Relaxed point defects in KCuPdS5 (P21/m)

Each is one defect in a periodic cell, named by the atoms that it adds and removes. Nearby atoms may have rearranged, and its site needn't be the most stable one. Unless it was free, the lattice is the bulk crystal's, which may come from another functional.

One Cu vacancy (Cu7K8Pd8S40, charge -1), loosely relaxed in r2SCAN+rVV10:
63
Lattice="-4.1578 6.751 -8.2556 -4.1578 -6.751 -8.2556 -11.9673 0 -0.124" pbc="T T T"
S -15.917 0.11 -14.863
S -9.927 0.1 -14.804
S -13.633 -1.678 -13.34
S -7.652 -1.684 -13.263
K -13.75 1.687 -12.902
K -7.753 1.688 -12.722
K -16.674 -1.675 -12.041
K -10.665 -1.688 -11.989
S -16.743 1.689 -11.577
S -10.817 1.687 -11.56
S -14.497 -3.267 -10.094
S -14.501 -0.108 -10.094
S -14.504 3.476 -10.096
S -8.518 -3.283 -10.035
S -8.532 -0.085 -10.027
S -8.527 3.444 -10.028
S -13.185 -1.687 -9.694
S -7.259 -1.635 -9.665
S -7.265 5.003 -9.664
S -13.189 5.057 -9.693
S -11.211 -5.071 -9.573
S -11.201 1.686 -9.56
S -5.22 -5.067 -9.511
S -5.276 1.686 -9.476
Cu -13.488 -5.064 -9.254
Cu -13.485 1.687 -9.252
Cu -7.497 -5.066 -9.2
Pd -16.122 -3.377 -8.387
Pd -16.125 0.009 -8.385
Pd -16.127 3.371 -8.389
Pd -10.135 -6.748 -8.317
Pd -10.147 -3.368 -8.337
Pd -10.13 0.011 -8.309
Pd -10.125 3.368 -8.315
Cu -12.779 -1.691 -7.435
Cu -6.784 -1.689 -7.418
Cu -12.779 5.062 -7.436
Cu -6.782 5.062 -7.42
S -15.057 -1.687 -7.132
S -9.063 -1.688 -7.081
S -15.057 5.063 -7.129
S -9.062 5.059 -7.081
S -13.072 -5.062 -6.998
S -7.069 -5.064 -6.952
S -13.078 1.687 -6.997
S -7.084 1.689 -7.036
S -11.753 -3.484 -6.608
S -5.769 -3.475 -6.551
S -11.768 0.106 -6.596
S -5.802 0.128 -6.57
S -11.763 3.269 -6.604
S -5.8 3.25 -6.572
S -9.474 -1.696 -5.083
S -3.496 -1.693 -5.011
K -9.57 1.689 -4.7
K -3.63 1.689 -4.588
K -12.518 -1.704 -3.783
K -6.505 -1.696 -3.731
S -12.614 1.686 -3.373
S -6.66 1.687 -3.314
S -10.338 -0.112 -1.84
S -4.361 -0.099 -1.78
Pd -11.961 -0.001 -0.128

One Pd vacancy (Cu8K8Pd7S40, charge -2), loosely relaxed in r2SCAN+rVV10:
63
Lattice="-4.1578 6.751 -8.2556 -4.1578 -6.751 -8.2556 -11.9673 0 -0.124" pbc="T T T"
Pd -14.294 0.002 -16.569
S -15.935 0.092 -14.877
S -10.159 0.131 -14.618
S -13.679 -1.709 -13.338
S -7.674 -1.757 -13.218
K -7.796 1.582 -12.937
K -13.761 1.692 -12.894
K -16.706 -1.719 -12.052
K -10.703 -1.667 -11.991
S -16.802 1.692 -11.638
S -10.798 1.666 -11.549
S -14.507 -3.292 -10.1
S -14.499 -0.117 -10.095
S -14.483 3.483 -10.058
S -8.533 -3.27 -10.029
S -8.524 -0.096 -10.039
S -8.505 3.497 -10.033
S -13.196 -1.703 -9.695
S -13.107 5.011 -9.703
S -11.203 -5.058 -9.57
S -7.224 -1.687 -9.649
S -11.21 1.693 -9.557
S -7.2 5.083 -9.605
S -5.181 -5.098 -9.532
S -5.218 1.7 -9.509
Cu -13.493 -5.092 -9.276
Cu -7.419 -5.052 -9.255
Cu -13.493 1.674 -9.235
Cu -7.497 1.7 -9.202
Pd -16.127 -3.399 -8.394
Pd -16.123 0 -8.386
Pd -16.112 3.399 -8.366
Pd -10.146 -3.374 -8.325
Pd -10.138 0.002 -8.315
Pd -10.135 3.374 -8.319
Cu -12.786 -1.701 -7.438
Cu -6.785 -1.675 -7.409
Cu -12.86 5.048 -7.389
Cu -6.787 5.096 -7.368
S -15.063 -1.694 -7.13
S -9.066 -1.697 -7.085
S -15.097 5.103 -7.111
S -9.075 5.052 -7.07
S -13.085 -5.082 -7.037
S -13.057 1.685 -6.994
S -7.179 -5.012 -6.939
S -7.08 1.703 -6.948
S -11.775 -3.499 -6.609
S -5.798 -3.488 -6.589
S -11.759 0.094 -6.601
S -11.747 3.266 -6.614
S -5.779 0.115 -6.549
S -5.773 3.295 -6.544
S -9.481 -1.667 -5.094
S -3.479 -1.693 -5.001
K -9.576 1.667 -4.652
K -3.577 1.723 -4.594
K -6.518 -1.693 -3.751
K -12.483 -1.579 -3.704
S -12.609 1.764 -3.426
S -6.603 1.709 -3.303
S -10.122 -0.128 -2.022
S -4.35 -0.092 -1.766

One Pd vacancy (Cu8K8Pd7S40, charge -1, atomic moments summing to 0.7 μB), loosely relaxed in r2SCAN+rVV10:
63
Lattice="-4.1578 6.751 -8.2556 -4.1578 -6.751 -8.2556 -11.9673 0 -0.124" pbc="T T T"
S -15.93 0.102 -14.874
S -9.998 0.111 -14.735
S -13.664 -1.697 -13.336
S -7.625 -1.776 -13.24
K -7.779 1.632 -12.892
K -13.752 1.695 -12.904
K -16.672 -1.683 -12.04
K -10.685 -1.668 -12.018
S -16.787 1.697 -11.628
S -10.794 1.683 -11.556
S -14.499 -3.272 -10.094
S -14.495 -0.103 -10.091
S -14.498 3.503 -10.062
S -8.524 -3.272 -10.032
S -8.524 -0.105 -10.037
S -8.51 3.491 -10.024
S -13.189 -1.688 -9.698
S -13.175 5.08 -9.697
S -11.207 -5.065 -9.573
S -7.218 -1.689 -9.642
S -11.208 1.693 -9.565
S -7.201 5.072 -9.608
S -5.181 -5.079 -9.531
S -5.223 1.694 -9.506
Cu -13.492 -5.083 -9.28
Cu -7.428 -5.055 -9.242
Cu -13.489 1.697 -9.249
Cu -7.501 1.69 -9.2
Pd -16.119 -3.397 -8.387
Pd -16.122 0 -8.384
Pd -10.144 -3.377 -8.331
Pd -10.138 0.001 -8.318
Pd -10.139 3.375 -8.314
Pd -4.161 3.392 -8.248
Cu -12.78 -1.69 -7.441
Cu -6.79 -1.695 -7.397
Cu -12.851 5.051 -7.403
Cu -6.791 5.085 -7.361
S -15.057 -1.693 -7.135
S -9.071 -1.697 -7.078
S -15.098 5.082 -7.114
S -9.075 5.062 -7.068
S -13.077 -5.072 -7.035
S -13.063 1.689 -7.003
S -7.106 -5.078 -6.948
S -7.091 1.689 -6.943
S -11.769 -3.49 -6.617
S -5.786 -3.5 -6.578
S -11.757 0.105 -6.604
S -5.784 0.105 -6.553
S -11.756 3.27 -6.608
S -5.784 3.274 -6.545
S -9.485 -1.683 -5.086
S -3.493 -1.698 -5.014
K -9.593 1.668 -4.626
K -3.609 1.685 -4.601
K -12.499 -1.63 -3.751
K -6.526 -1.693 -3.739
S -12.655 1.777 -3.406
S -6.616 1.696 -3.305
S -10.282 -0.109 -1.908
S -4.351 -0.105 -1.767
Pd -5.982 0.001 -0.063

One S vacancy (Cu8K8Pd8S39, charge -2), loosely relaxed in r2SCAN+rVV10:
63
Lattice="-4.1578 6.751 -8.2556 -4.1578 -6.751 -8.2556 -11.9673 0 -0.124" pbc="T T T"
Pd -20.268 -0.005 -16.612
Pd -14.297 -0.013 -16.512
S -16.063 0.124 -14.983
S -9.925 0.101 -14.774
S -13.536 -1.76 -13.285
S -7.646 -1.717 -13.279
K -13.934 1.692 -13.122
K -7.651 1.694 -13.008
K -16.594 -1.601 -12.222
K -10.645 -1.712 -11.931
S -16.825 1.696 -11.633
S -10.82 1.688 -11.57
S -14.552 -0.094 -10.127
S -14.549 3.462 -10.12
S -14.494 -3.281 -10.04
S -8.506 -3.269 -9.984
S -8.505 -0.102 -10.021
S -8.513 3.479 -10.02
S -13.222 -1.653 -9.705
S -13.219 5.023 -9.707
S -7.184 -1.678 -9.628
S -11.223 1.684 -9.57
S -7.19 5.055 -9.628
S -5.221 -5.063 -9.479
S -5.262 1.692 -9.509
S -11.231 -5.065 -9.425
Cu -13.46 -5.062 -9.233
Cu -13.507 1.684 -9.248
Cu -7.497 -5.061 -9.144
Cu -7.528 1.692 -9.144
Pd -10.144 -3.36 -8.263
Pd -10.137 0.005 -8.304
Pd -4.185 0.007 -8.265
Pd -10.144 3.368 -8.305
Pd -4.178 3.368 -8.255
Pd -4.15 -3.367 -8.226
Cu -12.746 -1.668 -7.508
Cu -12.742 5.042 -7.511
Cu -6.793 -1.677 -7.365
Cu -6.794 5.062 -7.363
S -15.039 -1.648 -7.144
S -15.037 5.033 -7.143
S -9.064 -1.678 -7.043
S -13.054 1.686 -6.991
S -9.064 5.05 -7.042
S -7.071 -5.059 -6.902
S -7.089 1.694 -6.897
S -11.914 -3.512 -6.744
S -11.78 0.08 -6.612
S -11.781 3.295 -6.611
S -5.77 -3.466 -6.516
S -5.771 0.116 -6.519
S -5.77 3.272 -6.518
S -9.382 -1.623 -5.03
S -3.493 -1.645 -5.027
K -9.606 1.689 -4.62
K -3.636 1.694 -4.522
K -12.434 -1.774 -3.966
K -6.49 -1.663 -3.676
S -12.641 1.688 -3.347
S -6.665 1.69 -3.201
S -10.329 -0.098 -1.791
S -4.35 -0.104 -1.73

One S vacancy (Cu8K8Pd8S39, charge -1, atomic moments summing to 0.7 μB), relaxed in r2SCAN+rVV10:
63
Lattice="-4.1578 6.751 -8.2556 -4.1578 -6.751 -8.2556 -11.9673 0 -0.124" pbc="T T T"
Pd -14.293 -0.001 -16.519
Pd -8.315 -0.002 -16.492
S -15.977 0.207 -14.923
S -9.934 0.106 -14.779
S -13.58 -1.742 -13.298
S -7.659 -1.699 -13.266
K -13.831 1.691 -12.997
K -7.671 1.693 -12.949
K -16.627 -1.628 -12.149
K -10.671 -1.701 -11.951
S -16.781 1.694 -11.616
S -10.795 1.689 -11.57
S -14.522 -3.259 -10.072
S -14.528 -0.103 -10.099
S -14.527 3.473 -10.094
S -8.522 -3.264 -9.998
S -8.512 -0.105 -10.024
S -8.515 3.481 -10.025
S -13.213 -1.67 -9.69
S -13.212 5.042 -9.688
S -7.2 -1.684 -9.624
S -11.211 1.685 -9.576
S -7.202 5.059 -9.624
Cu -13.452 -5.064 -9.472
S -11.232 -5.065 -9.467
S -5.227 -5.064 -9.491
S -5.238 1.692 -9.5
Cu -13.489 1.686 -9.261
Cu -7.504 -5.06 -9.166
Cu -7.512 1.691 -9.171
Pd -10.14 -3.37 -8.269
Pd -10.142 -0.004 -8.314
Pd -4.171 0.004 -8.252
Pd -10.142 3.374 -8.313
Pd -4.159 -3.375 -8.233
Pd -4.164 3.372 -8.242
Cu -12.742 -1.756 -7.452
Cu -6.797 -1.68 -7.365
Cu -12.739 5.129 -7.448
Cu -6.797 5.062 -7.364
S -15.053 -1.673 -7.13
S -15.05 5.056 -7.127
S -9.073 -1.683 -7.044
S -13.079 1.686 -7.008
S -9.072 5.057 -7.046
S -7.078 -5.059 -6.92
S -7.088 1.694 -6.921
S -11.825 -3.587 -6.673
S -11.78 0.085 -6.618
S -11.778 3.29 -6.619
S -5.776 -3.472 -6.523
S -5.777 0.115 -6.525
S -5.774 3.272 -6.524
S -3.506 -1.665 -5.015
S -9.424 -1.636 -5.039
K -9.607 1.689 -4.682
K -3.636 1.691 -4.539
K -12.471 -1.746 -3.894
K -6.515 -1.671 -3.695
S -12.634 1.688 -3.355
S -6.675 1.694 -3.233
S -10.36 -0.121 -1.819
S -4.362 -0.109 -1.743

One interstitial K atom (Cu8K9Pd8S40, charge +1), relaxed in r2SCAN+rVV10:
65
Lattice="-4.1578 6.751 -8.2556 -4.1578 -6.751 -8.2556 -11.9673 0 -0.124" pbc="T T T"
Pd -8.3 -0.044 -16.413
S -15.875 0.125 -14.886
S -9.923 0.112 -14.726
S -7.875 -2.181 -13.277
S -13.667 -1.666 -13.321
K -18.258 0.067 -12.923
K -13.714 1.718 -12.934
K -8.101 2.334 -12.776
K -10.763 -1.702 -11.972
K -16.511 -2.203 -11.941
S -16.617 1.989 -11.591
S -10.867 1.738 -11.542
S -8.48 -3.274 -10.092
S -14.502 -0.112 -10.141
S -8.549 -0.091 -10.142
S -14.482 3.499 -10.067
S -14.436 -3.31 -10.044
S -8.544 3.526 -9.979
S -13.183 -1.673 -9.699
S -7.208 -1.651 -9.731
S -11.152 -5.071 -9.607
S -13.16 5.048 -9.599
S -7.191 5.071 -9.596
S -5.18 -5.126 -9.463
S -11.24 1.719 -9.545
S -5.228 1.728 -9.534
Cu -13.407 -5.101 -9.3
Cu -7.523 1.685 -9.284
Cu -7.473 -5.053 -9.207
Cu -13.525 1.678 -9.212
Pd -16.106 -3.385 -8.383
Pd -10.096 -3.368 -8.369
Pd -16.127 0.015 -8.447
Pd -10.139 0.021 -8.368
Pd -10.152 3.395 -8.288
Pd -4.176 3.352 -8.261
Cu -6.811 -1.643 -7.493
Cu -12.771 -1.667 -7.448
Cu -12.777 5.047 -7.352
Cu -6.781 5.06 -7.333
S -15.054 -1.646 -7.171
S -13.019 -5.025 -7.058
S -9.062 -1.661 -7.134
S -15.08 4.945 -7.07
S -7.147 1.643 -7.038
S -13.059 1.665 -6.974
S -9.068 5.07 -7.048
S -7.075 -5.074 -6.948
S -11.712 -3.457 -6.648
S -5.836 -3.422 -6.634
S -11.719 0.109 -6.619
S -5.793 0.113 -6.616
S -11.747 3.243 -6.566
S -5.832 3.199 -6.566
S -9.467 -1.685 -5.14
S -3.494 -1.527 -5.055
K -9.54 1.645 -4.655
K -3.594 1.534 -4.588
K -12.464 -1.626 -3.814
K -6.576 -1.605 -3.731
S -12.574 1.518 -3.32
S -6.586 1.687 -3.342
S -4.329 -0.106 -1.776
S -10.326 -0.142 -1.749
Pd -5.946 -0.001 -0.08

One interstitial Cu atom (Cu9K8Pd8S40, charge +1), loosely relaxed in r2SCAN+rVV10:
65
Lattice="-4.1578 6.751 -8.2556 -4.1578 -6.751 -8.2556 -11.9673 0 -0.124" pbc="T T T"
S -15.973 0.168 -14.853
S -9.926 0.12 -14.799
S -7.74 -1.713 -13.318
S -13.771 -1.52 -13.235
K -13.435 2.237 -13.009
K -7.75 1.692 -12.85
Cu -15.298 0.03 -12.603
K -10.714 -1.646 -12.002
K -16.995 -2.202 -11.923
S -16.684 1.604 -11.761
S -10.708 1.761 -11.532
S -14.474 -0.123 -10.154
S -14.503 -3.283 -10.13
S -8.547 -0.082 -10.056
S -14.469 3.504 -10.131
S -8.543 -3.239 -10.02
S -8.538 3.525 -9.976
S -13.178 -1.718 -9.743
S -13.175 5.086 -9.698
S -11.218 -5.014 -9.556
S -7.249 -1.651 -9.613
S -11.196 1.747 -9.561
S -5.181 1.66 -9.609
S -7.241 5.111 -9.568
S -5.229 -5.098 -9.526
Cu -13.484 1.693 -9.31
Cu -7.465 1.704 -9.275
Cu -13.491 -5.055 -9.244
Cu -7.505 -5.029 -9.212
Pd -16.109 3.37 -8.451
Pd -16.118 -3.376 -8.428
Pd -16.094 -0.003 -8.444
Pd -16.12 6.749 -8.378
Pd -10.18 -6.692 -8.291
Pd -10.152 -3.327 -8.298
Pd -10.151 0.054 -8.335
Pd -10.166 3.425 -8.271
Cu -12.767 -1.643 -7.488
Cu -6.799 -1.668 -7.374
Cu -12.802 5.099 -7.436
Cu -6.85 5.079 -7.317
S -15.044 -1.681 -7.185
S -15.08 5.047 -7.162
S -9.075 -1.609 -7.072
S -13.097 -4.962 -6.992
S -7.054 -5.047 -6.974
S -13.102 1.714 -7.042
S -7.065 1.683 -7.033
S -9.13 5.141 -7.001
S -5.756 -3.46 -6.577
S -11.76 -3.416 -6.594
S -5.744 0.126 -6.604
S -11.781 0.156 -6.627
S -11.813 3.3 -6.596
S -5.766 3.267 -6.621
S -3.495 -1.687 -5.072
S -9.496 -1.455 -5.083
K -9.576 1.767 -4.681
K -3.652 1.645 -4.601
K -12.534 -1.721 -3.79
K -6.496 -1.589 -3.755
S -12.623 1.49 -3.384
S -6.643 1.74 -3.288
S -10.336 -0.1 -1.838
S -4.395 -0.074 -1.738

One interstitial Cu atom (Cu9K8Pd8S40, charge -1, atomic moments summing to 1.6 μB), relaxed in r2SCAN+rVV10:
65
Lattice="-4.1578 6.751 -8.2556 -4.1578 -6.751 -8.2556 -11.9673 0 -0.124" pbc="T T T"
S -15.862 0.077 -14.808
S -10.041 0.111 -14.721
S -13.63 -1.708 -13.324
S -7.671 -1.685 -13.216
K -13.769 1.694 -12.854
K -7.834 1.699 -12.659
K -16.68 -1.72 -12.048
K -10.696 -1.68 -11.973
S -16.806 1.683 -11.61
S -10.833 1.678 -11.55
S -14.469 -3.249 -10.139
S -14.509 -0.105 -10.063
S -14.506 3.484 -10.063
S -8.523 -3.257 -10.04
S -8.517 -0.097 -10.02
S -8.521 3.476 -10.017
S -13.178 -1.672 -9.696
S -13.176 5.054 -9.704
S -11.164 -5.067 -9.554
S -5.289 -5.077 -9.587
S -7.204 -1.683 -9.648
S -11.233 1.686 -9.555
S -7.206 5.066 -9.648
S -5.24 1.687 -9.482
Cu -13.387 -5.061 -9.436
Cu -7.519 -5.055 -9.193
Cu -13.504 1.693 -9.21
Cu -7.519 1.69 -9.138
Pd -10.115 -3.35 -8.303
Pd -4.301 -3.234 -8.317
Pd -10.14 0.007 -8.314
Pd -10.144 3.372 -8.308
Pd -4.33 6.579 -8.329
Pd -10.123 6.721 -8.298
Pd -4.172 -0.004 -8.228
Pd -4.171 3.388 -8.227
Cu -14.993 -5.106 -7.554
Cu -12.764 5.077 -7.45
Cu -12.77 -1.698 -7.44
Cu -6.762 -1.686 -7.423
Cu -6.755 5.057 -7.433
S -15.035 -1.653 -7.074
S -9.043 -1.655 -7.063
S -9.042 5.042 -7.057
S -15.035 5.059 -7.077
S -13.067 1.688 -6.974
S -12.979 -5.063 -6.936
S -7.174 -5.057 -6.904
S -7.101 1.689 -6.893
S -11.704 -3.444 -6.571
S -11.754 0.11 -6.592
S -11.76 3.271 -6.593
S -5.862 -3.485 -6.476
S -5.792 0.108 -6.504
S -5.793 3.273 -6.5
S -9.466 -1.664 -5.072
S -3.504 -1.671 -4.954
K -9.602 1.691 -4.64
K -3.608 1.693 -4.581
K -12.513 -1.664 -3.798
K -6.53 -1.699 -3.722
S -12.653 1.682 -3.457
S -6.613 1.685 -3.3
S -10.313 -0.125 -1.888
S -4.368 -0.11 -1.77

One interstitial Cu atom (Cu9K8Pd8S40, charge -3, atomic moments summing to 1.5 μB), relaxed in r2SCAN+rVV10:
65
Lattice="-4.1578 6.751 -8.2556 -4.1578 -6.751 -8.2556 -11.9673 0 -0.124" pbc="T T T"
Pd -14.311 0.029 -16.533
S -16.024 0.137 -14.862
S -10.307 0.164 -14.416
S -13.716 -1.71 -13.31
S -7.7 -1.612 -13.274
K -13.835 1.702 -12.918
K -7.87 1.744 -12.765
K -16.712 -1.668 -12.09
K -10.715 -1.705 -11.881
S -16.848 1.7 -11.581
S -10.935 1.548 -11.526
S -14.481 -3.235 -10.147
S -14.539 -0.097 -10.103
S -14.526 3.486 -10.083
S -8.417 -3.217 -10.024
S -8.487 -0.062 -10.014
S -8.658 3.43 -9.991
S -13.068 4.945 -9.765
S -13.194 -1.643 -9.72
S -7.143 -1.608 -9.636
S -6.97 5.26 -9.579
S -5.162 -5.136 -9.489
S -11.111 -4.961 -9.501
S -11.291 1.669 -9.527
S -5.269 1.704 -9.454
Cu -13.329 -4.931 -9.328
Cu -13.561 1.688 -9.187
Cu -7.444 -4.997 -9.138
Cu -7.552 1.756 -9.108
Pd -5.107 6.179 -8.589
Pd -16.071 -3.433 -8.354
Pd -10.012 -3.277 -8.278
Pd -10.122 0.045 -8.295
Pd -10.24 3.363 -8.294
Pd -4.198 3.43 -8.252
Cu -14.892 -6.353 -8.159
Pd -4.154 -0.004 -8.228
Cu -12.7 -1.692 -7.494
Cu -12.785 5.057 -7.5
Cu -6.69 -1.634 -7.396
S -15.096 5.121 -7.154
Cu -6.917 5.061 -7.188
S -14.98 -1.688 -7.111
S -8.954 -1.58 -7.059
S -9.142 5.048 -7.062
S -13.382 -5.216 -6.994
S -13.113 1.677 -6.951
S -7.213 -4.93 -6.853
S -7.067 1.683 -6.871
S -11.565 -3.309 -6.558
S -11.769 0.133 -6.593
S -11.843 3.285 -6.55
S -5.77 -3.457 -6.527
S -5.72 0.139 -6.459
S -5.79 3.286 -6.476
S -9.304 -1.503 -5.06
S -3.403 -1.643 -4.979
K -9.552 1.761 -4.695
K -3.566 1.725 -4.493
K -12.406 -1.597 -3.802
K -6.402 -1.688 -3.686
S -12.572 1.738 -3.382
S -6.564 1.774 -3.26
S -9.939 -0.083 -2.1
S -4.292 -0.064 -1.702

One interstitial Cu atom (Cu9K8Pd8S40, charge -2, atomic moments summing to 0.8 μB), relaxed in r2SCAN+rVV10:
65
Lattice="-4.1578 6.751 -8.2556 -4.1578 -6.751 -8.2556 -11.9673 0 -0.124" pbc="T T T"
S -15.867 0.082 -14.81
S -10.162 0.12 -14.618
S -13.628 -1.715 -13.323
S -7.667 -1.667 -13.213
K -13.783 1.715 -12.84
K -7.848 1.69 -12.679
K -16.675 -1.715 -12.057
K -10.695 -1.691 -11.954
S -16.828 1.667 -11.621
S -10.844 1.659 -11.545
S -14.471 -3.253 -10.129
S -8.494 -3.244 -10.066
S -14.513 -0.099 -10.07
S -14.492 3.495 -10.056
S -8.515 -0.091 -10.015
S -8.515 3.475 -10.016
S -13.182 -1.668 -9.706
S -7.181 -1.666 -9.666
S -13.142 5.057 -9.745
S -11.151 -5.07 -9.564
S -5.284 -5.087 -9.559
S -7.187 5.066 -9.645
S -11.245 1.684 -9.549
S -5.236 1.694 -9.48
Cu -13.368 -5.059 -9.44
Cu -7.514 -5.047 -9.185
Cu -13.514 1.697 -9.198
Cu -7.511 1.692 -9.133
Pd -4.443 6.508 -8.355
Pd -10.1 -3.337 -8.314
Pd -4.269 -3.29 -8.283
Pd -10.144 0.004 -8.305
Pd -10.15 3.374 -8.308
Pd -10.12 6.716 -8.298
Pd -4.173 -0.009 -8.231
Pd -4.184 3.436 -8.225
Cu -15.002 -5.27 -7.586
Cu -12.766 -1.699 -7.458
Cu -12.752 5.081 -7.494
Cu -6.736 -1.684 -7.446
Cu -6.746 5.068 -7.435
S -15.03 -1.666 -7.076
S -9.019 -1.646 -7.061
S -9.04 5.036 -7.058
S -15.028 5.153 -7.083
S -13.08 1.69 -6.961
S -12.999 -5.069 -6.94
S -7.234 -5.027 -6.883
S -7.107 1.692 -6.877
S -11.7 -3.442 -6.594
S -11.768 0.109 -6.579
S -11.772 3.274 -6.593
S -5.874 -3.484 -6.477
S -5.792 0.112 -6.503
S -5.809 3.284 -6.469
S -9.428 -1.65 -5.064
S -3.478 -1.671 -4.949
K -9.608 1.685 -4.638
K -3.611 1.708 -4.583
K -12.481 -1.673 -3.791
K -6.502 -1.698 -3.727
S -12.663 1.689 -3.44
S -6.609 1.681 -3.317
S -10.264 -0.119 -1.926
S -4.35 -0.104 -1.767

One interstitial Pd atom (Cu8K8Pd9S40, charge +2), loosely relaxed in r2SCAN+rVV10:
65
Lattice="-4.1578 6.751 -8.2556 -4.1578 -6.751 -8.2556 -11.9673 0 -0.124" pbc="T T T"
S -16.003 0.094 -15.078
S -9.922 0.109 -14.832
S -13.721 -1.472 -13.35
S -7.64 -1.616 -13.247
Pd -16.122 1.342 -13.088
K -7.845 1.669 -12.944
K -13.255 1.831 -12.861
K -16.717 -1.848 -12.013
K -10.689 -1.657 -11.985
S -10.597 1.687 -11.453
S -17.248 2.222 -11.415
S -14.516 -3.261 -10.17
S -14.471 -0.107 -10.112
S -8.536 -3.254 -10.018
S -8.489 -0.115 -9.984
S -14.512 3.443 -10.026
S -8.529 3.484 -9.97
S -11.177 -5.059 -9.678
S -13.184 -1.713 -9.742
S -13.199 5.03 -9.726
S -7.206 -1.707 -9.592
S -7.203 5.049 -9.603
Cu -13.444 -5.077 -9.516
S -5.211 -5.07 -9.541
S -11.151 1.666 -9.504
Cu -7.492 -5.058 -9.254
S -5.198 1.739 -9.326
Cu -13.443 1.659 -9.247
Cu -7.475 1.688 -9.112
Pd -16.104 -3.387 -8.425
Pd -16.106 -0.058 -8.407
Pd -10.15 -3.427 -8.302
Pd -10.113 -0.044 -8.273
Pd -10.132 3.376 -8.252
Pd -4.135 3.418 -8.135
Cu -12.761 -1.71 -7.481
Cu -12.785 4.955 -7.491
Cu -6.806 5.058 -7.359
S -13.219 -5.094 -7.293
Cu -6.797 -1.694 -7.336
S -15.031 -1.724 -7.154
S -15.033 5.111 -7.094
S -9.092 5.126 -7.062
S -7.048 -5.065 -7.016
S -9.071 -1.761 -7.035
S -13.05 1.632 -6.991
S -7.045 1.663 -6.883
S -11.852 -3.608 -6.634
S -5.747 -3.495 -6.582
S -11.735 0.061 -6.585
S -11.763 3.226 -6.569
S -5.732 0.08 -6.528
S -5.784 3.293 -6.469
S -9.524 -1.746 -5.055
S -3.496 -1.716 -5.057
K -9.544 1.686 -4.692
K -3.557 1.712 -4.605
K -12.551 -1.487 -3.803
K -6.51 -1.665 -3.728
S -12.578 1.705 -3.389
S -6.545 1.73 -3.386
S -10.359 -0.152 -1.887
S -4.325 -0.122 -1.81
Pd -11.943 0.007 -0.143
Pd -5.967 0.03 -0.143

One interstitial Pd atom (Cu8K8Pd9S40, charge -2, atomic moments summing to 1.6 μB), loosely relaxed in r2SCAN+rVV10:
65
Lattice="-4.1578 6.751 -8.2556 -4.1578 -6.751 -8.2556 -11.9673 0 -0.124" pbc="T T T"
S -15.851 0.094 -14.811
S -9.956 0.118 -14.768
S -13.591 -1.707 -13.308
S -7.659 -1.72 -13.246
K -13.759 1.692 -12.882
K -7.84 1.696 -12.46
K -16.659 -1.704 -12.074
K -10.666 -1.683 -11.995
S -16.79 1.681 -11.63
S -10.855 1.676 -11.548
S -14.484 -3.246 -10.154
S -14.493 -0.098 -10.08
S -14.487 3.474 -10.085
S -8.528 -3.268 -10.049
S -8.527 -0.108 -10
S -8.529 3.491 -9.997
S -13.177 -1.678 -9.715
S -7.201 -1.696 -9.66
S -13.174 5.058 -9.729
S -7.2 5.08 -9.658
S -5.276 -5.074 -9.638
S -11.226 -5.07 -9.538
S -11.235 1.681 -9.543
S -5.247 1.687 -9.505
Cu -13.511 -5.059 -9.255
Cu -7.501 -5.057 -9.207
Cu -13.501 1.691 -9.201
Cu -7.531 1.691 -9.126
Pd -4.333 -3.161 -8.414
Pd -4.339 6.531 -8.427
Pd -10.119 -3.365 -8.305
Pd -10.138 -0.006 -8.294
Pd -10.14 3.377 -8.29
Pd -10.126 6.731 -8.299
Pd -4.169 0.011 -8.248
Pd -4.163 3.371 -8.247
Cu -12.745 -1.719 -7.463
Cu -12.739 5.088 -7.477
Cu -6.732 -1.69 -7.444
Cu -6.732 5.064 -7.442
Pd -15.189 -5.072 -7.124
S -9.024 -1.681 -7.056
S -15.02 -1.622 -7.102
S -15.017 5.029 -7.11
S -13.032 -5.062 -6.953
S -13.06 1.689 -6.959
S -9.026 5.066 -7.048
S -7.12 -5.059 -6.916
S -7.115 1.69 -6.892
S -11.69 -3.466 -6.566
S -11.757 0.1 -6.579
S -11.76 3.279 -6.583
S -5.79 -3.489 -6.514
S -5.791 0.115 -6.516
S -5.791 3.268 -6.514
S -9.424 -1.666 -5.06
S -3.491 -1.648 -4.98
K -9.62 1.69 -4.616
K -3.65 1.69 -4.59
K -12.492 -1.678 -3.819
K -6.501 -1.699 -3.739
S -12.702 1.684 -3.522
S -6.655 1.679 -3.284
S -10.322 -0.124 -1.907
S -4.373 -0.102 -1.779
